Relaxed crystal structures

CaPtO3 (Pnma), no spin, relaxed in r2SCAN+rVV10:
{"group": "Pbnm", "cell": {"a": 5.302, "b": 5.647, "c": 7.647}, "sites": [["Ca", "4c", 0.9765, 0.0718, 0.25], ["Pt", "4b", 0.5, 0, 0], ["O", "4c", 0.1164, 0.4576, 0.25], ["O", "8d", 0.6858, 0.3052, 0.0565]]}

AgVO3 (C2/c), relaxed in r2SCAN+rVV10:
{"group": "C2/c", "cell": {"a": 10.467, "b": 9.719, "c": 5.44, "beta": 101.35}, "sites": [["Ag", "4e", 0, 0.9139, 0.25], ["Ag", "4e", 0, 0.2705, 0.25], ["V", "8f", 0.3061, 0.0864, 0.2178], ["O", "8f", 0.1441, 0.0918, 0.1618], ["O", "8f", 0.3682, 0.2309, 0.3478], ["O", "8f", 0.3594, 0.0546, 0.9284]]}

CuNbO3 (C2/m), relaxed in vdW-DF-cx:
{"group": "C2/m", "cell": {"a": 9.507, "b": 8.524, "c": 6.727, "beta": 91.03}, "sites": [["Cu", "4g", 0, 0.1534, 0], ["Cu", "4i", 0.2197, 0, 0.207], ["Nb", "4h", 0, 0.2012, 0.5], ["Nb", "4i", 0.2529, 0, 0.7345], ["O", "4i", 0.1284, 0, 0.4443], ["O", "4i", 0.3229, 0, 0.9853], ["O", "8j", 0.0976, 0.165, 0.763], ["O", "8j", 0.1309, 0.3385, 0.3905]]}
